Relaxed structures from a DFT study of NH2 adsorbed on dried amorphous SiO2, with strained, exposed Si and 1.4 free OH per nm²

They can include metastable forms and reference structures, such as a clean host or a free molecule. Learned potentials proposed many of the starting structures, and made any amorphous part.

A slab (H10NO58Si29, net moment 1 μB), relaxed in r2SCAN+rVV10 with the first 34 atoms held:
98
Lattice="12.0481 0 0 -0.1842 12.0409 0 0 0 27" pbc="T T F"
H 6.495 8.504 5
H 1.397 2.37 5.221
H 5.891 4.253 5.189
H 11.44 11.547 5.236
O 0.269 11.591 5.618
O 0.771 2.226 5.933
O 8.161 3.645 6.092
H 10.633 4.226 6.212
Si 6.606 3.958 6.436
Si 6.571 8.685 6.449
Si 0.771 0.764 6.654
O 7.192 10.182 6.744
H 2.94 4.14 6.884
Si 9.444 3.98 7.027
O 5.941 2.668 7.147
O 7.549 7.546 7.092
O 5.076 8.57 7.086
O 2.237 0.405 7.21
O 6.488 5.182 7.481
O 9.145 0.083 7.704
O 11.695 0.874 7.784
O 9.067 5.368 7.81
O 3.884 10.753 7.875
O 9.703 2.679 7.951
Si 7.654 6.183 7.968
Si 7.948 10.878 8
Si 3.326 0.06 8.346
Si 10.2 1.178 8.301
Si 4.285 9.267 8.312
O 8.806 9.659 8.647
O 2.967 8.441 8.835
O 6.863 11.426 9.101
O 5.329 9.28 9.562
O 2.308 11.819 9.685
Si 2.993 4.278 8.365
O 3.064 5.872 8.54
Si 5.358 2.495 8.631
O 4.487 1.139 8.657
O 4.358 3.692 9.016
O 1.766 3.607 9.216
O 7.375 6.425 9.542
O 6.674 2.603 9.56
Si 2.87 7.039 9.612
O 10.404 1.037 9.88
Si 9.164 9.516 10.243
O 1.424 6.796 10.308
O 10.65 10.065 10.548
O 9.197 3.19 10.708
O 4.116 7.119 10.661
Si 7.11 11.614 10.69
Si 7.71 2.539 10.778
Si 1.371 3.281 10.769
O 9.028 7.997 10.772
O 11.822 3.069 10.881
O 8.067 0.965 10.985
Si 10.473 2.192 11.014
Si 7.735 7.037 10.99
Si 5.05 8.427 10.955
O 8.076 10.386 11.079
Si 2.052 0.275 11.168
O 2.117 1.91 11.255
O 6.471 7.919 11.522
O 0.339 11.867 11.472
O 1.764 4.591 11.684
O 5.837 11.791 11.682
Si 1.207 6.132 11.777
Si 11.387 10.655 11.871
O 4.292 9.362 12.023
O 6.988 3.129 12.071
O 8.049 5.92 12.109
O 11.731 6.101 12.344
O 2.838 11.622 12.271
O 10.391 1.436 12.423
O 0.297 9.475 12.44
O 1.96 7.231 12.738
O 10.159 11.088 12.89
Si 3.613 10.416 13.043
Si 6.279 0.04 13.307
Si 9.369 0.506 13.382
Si 1.214 8.536 13.396
O 7.701 11.69 13.503
Si 7.354 2.758 13.611
Si 8.18 5.744 13.729
O 6.162 1.593 13.871
Si 11.356 6.359 13.928
O 2.458 9.537 13.879
O 4.854 11.138 13.897
O 8.692 1.953 13.969
O 9.746 6.135 14.084
O 7.64 4.266 14.221
H 7.205 7.687 14.249
O 0.045 7.799 14.334
O 7.212 6.769 14.527
N 10.308 0.119 14.882
O 0.039 5.276 14.897
H 11.233 0.501 15.041
H 11.628 4.442 15.011
H 9.954 11.312 15.41

A slab (H10NO58Si29, net moment 1 μB), relaxed in r2SCAN+rVV10 with the first 34 atoms held:
98
Lattice="12.0481 0 0 -0.1842 12.0409 0 0 0 27" pbc="T T F"
H 6.495 8.504 5
H 1.397 2.37 5.221
H 5.891 4.253 5.189
H 11.44 11.547 5.236
O 0.269 11.591 5.618
O 0.771 2.226 5.933
O 8.161 3.645 6.092
H 10.633 4.226 6.212
Si 6.606 3.958 6.436
Si 6.571 8.685 6.449
Si 0.771 0.764 6.654
O 7.192 10.182 6.744
H 2.94 4.14 6.884
Si 9.444 3.98 7.027
O 5.941 2.668 7.147
O 7.549 7.546 7.092
O 5.076 8.57 7.086
O 2.237 0.405 7.21
O 6.488 5.182 7.481
O 9.145 0.083 7.704
O 11.695 0.874 7.784
O 9.067 5.368 7.81
O 3.884 10.753 7.875
O 9.703 2.679 7.951
Si 7.654 6.183 7.968
Si 7.948 10.878 8
Si 3.326 0.06 8.346
Si 10.2 1.178 8.301
Si 4.285 9.267 8.312
O 8.806 9.659 8.647
O 2.967 8.441 8.835
O 6.863 11.426 9.101
O 5.329 9.28 9.562
O 2.308 11.819 9.685
Si 2.993 4.279 8.365
O 3.066 5.872 8.54
Si 5.358 2.495 8.631
O 4.487 1.139 8.657
O 4.358 3.691 9.016
O 1.766 3.608 9.215
O 7.374 6.425 9.541
O 6.674 2.602 9.559
Si 2.87 7.039 9.612
O 10.404 1.037 9.88
Si 9.163 9.517 10.243
O 1.424 6.796 10.306
O 10.649 10.067 10.548
O 9.197 3.19 10.707
O 4.116 7.119 10.662
Si 7.11 11.614 10.69
Si 7.71 2.539 10.777
Si 1.371 3.281 10.769
O 9.028 7.997 10.771
O 11.821 3.07 10.879
O 8.067 0.965 10.986
Si 10.473 2.193 11.013
Si 7.735 7.037 10.989
Si 5.05 8.428 10.955
O 8.075 10.386 11.079
Si 2.051 0.275 11.168
O 2.117 1.91 11.254
O 6.472 7.919 11.524
O 0.338 11.869 11.471
O 1.762 4.592 11.684
O 5.837 11.791 11.682
Si 1.205 6.133 11.775
Si 11.386 10.656 11.871
O 4.292 9.363 12.023
O 6.987 3.13 12.07
O 8.049 5.92 12.107
O 11.727 6.102 12.339
O 2.837 11.623 12.271
O 10.391 1.439 12.424
O 0.295 9.476 12.441
O 1.957 7.232 12.736
O 10.158 11.091 12.888
Si 3.612 10.417 13.043
Si 6.278 0.04 13.306
Si 9.368 0.507 13.381
Si 1.212 8.536 13.395
O 7.7 11.692 13.502
Si 7.353 2.759 13.611
Si 8.178 5.745 13.727
O 6.161 1.593 13.87
Si 11.354 6.357 13.924
O 2.457 9.536 13.878
O 4.852 11.138 13.896
O 8.691 1.954 13.969
O 9.745 6.13 14.084
O 7.64 4.266 14.222
H 7.13 7.667 14.178
O 0.042 7.799 14.332
O 7.21 6.774 14.519
N 10.304 0.118 14.883
O 0.044 5.276 14.889
H 11.228 0.502 15.047
H 11.643 4.436 14.995
H 9.949 11.309 15.407

A slab (H10NO58Si29, net moment 1 μB), relaxed in r2SCAN+rVV10 with the first 34 atoms held:
98
Lattice="12.0481 0 0 -0.1842 12.0409 0 0 0 27" pbc="T T F"
H 6.495 8.504 5
H 1.397 2.37 5.221
H 5.891 4.253 5.189
H 11.44 11.547 5.236
O 0.269 11.591 5.618
O 0.771 2.226 5.933
O 8.161 3.645 6.092
H 10.633 4.226 6.212
Si 6.606 3.958 6.436
Si 6.571 8.685 6.449
Si 0.771 0.764 6.654
O 7.192 10.182 6.744
H 2.94 4.14 6.884
Si 9.444 3.98 7.027
O 5.941 2.668 7.147
O 7.549 7.546 7.092
O 5.076 8.57 7.086
O 2.237 0.405 7.21
O 6.488 5.182 7.481
O 9.145 0.083 7.704
O 11.695 0.874 7.784
O 9.067 5.368 7.81
O 3.884 10.753 7.875
O 9.703 2.679 7.951
Si 7.654 6.183 7.968
Si 7.948 10.878 8
Si 3.326 0.06 8.346
Si 10.2 1.178 8.301
Si 4.285 9.267 8.312
O 8.806 9.659 8.647
O 2.967 8.441 8.835
O 6.863 11.426 9.101
O 5.329 9.28 9.562
O 2.308 11.819 9.685
Si 2.937 4.276 8.356
O 3.005 5.873 8.501
Si 5.334 2.518 8.644
O 4.485 1.145 8.651
O 4.304 3.698 8.997
O 1.707 3.612 9.214
O 7.373 6.433 9.536
Si 2.866 7.029 9.59
O 6.546 2.681 9.708
O 10.38 1.054 9.88
O 1.427 6.804 10.303
Si 9.173 9.537 10.252
O 4.144 7.066 10.604
O 9.097 3.214 10.66
O 9.052 8.007 10.744
O 10.602 10.139 10.697
Si 7.07 11.586 10.682
Si 1.324 3.28 10.773
Si 7.628 2.545 10.892
O 11.765 3.081 10.915
Si 5.055 8.387 10.93
O 7.98 0.958 10.979
Si 10.384 2.242 10.977
Si 7.768 7.045 10.972
O 8.049 10.369 11.058
Si 2.049 0.269 11.177
O 2.085 1.911 11.243
O 6.475 7.881 11.526
O 0.339 11.882 11.53
O 5.777 11.68 11.645
O 1.738 4.594 11.679
Si 1.221 6.15 11.776
O 4.237 9.285 11.982
Si 11.376 10.706 12.016
O 8.152 5.917 12.055
O 7.086 3.015 12.326
O 2.856 11.598 12.258
O 10.157 1.487 12.369
O 11.759 6.148 12.371
O 0.268 9.49 12.536
O 1.989 7.255 12.718
Si 3.615 10.365 13.012
O 10.289 11.232 13.158
Si 9.307 0.383 13.265
O 7.722 11.499 13.333
Si 6.105 11.904 13.265
Si 1.249 8.546 13.425
Si 8.441 5.646 13.634
O 6.255 1.342 13.891
Si 7.503 2.55 13.867
O 2.487 9.527 13.896
O 4.881 10.976 13.881
O 8.544 4.065 14.02
Si 11.417 6.426 13.959
O 9.797 6.451 14.057
O 8.76 1.552 14.318
H 6.803 7.056 14.253
O 0.172 7.789 14.424
O 7.173 6.207 14.509
H 11.529 4.412 14.898
O -0.043 5.247 14.906
H 6.313 4.347 15.125
N 6.769 3.444 15.255
H 7.158 3.348 16.187
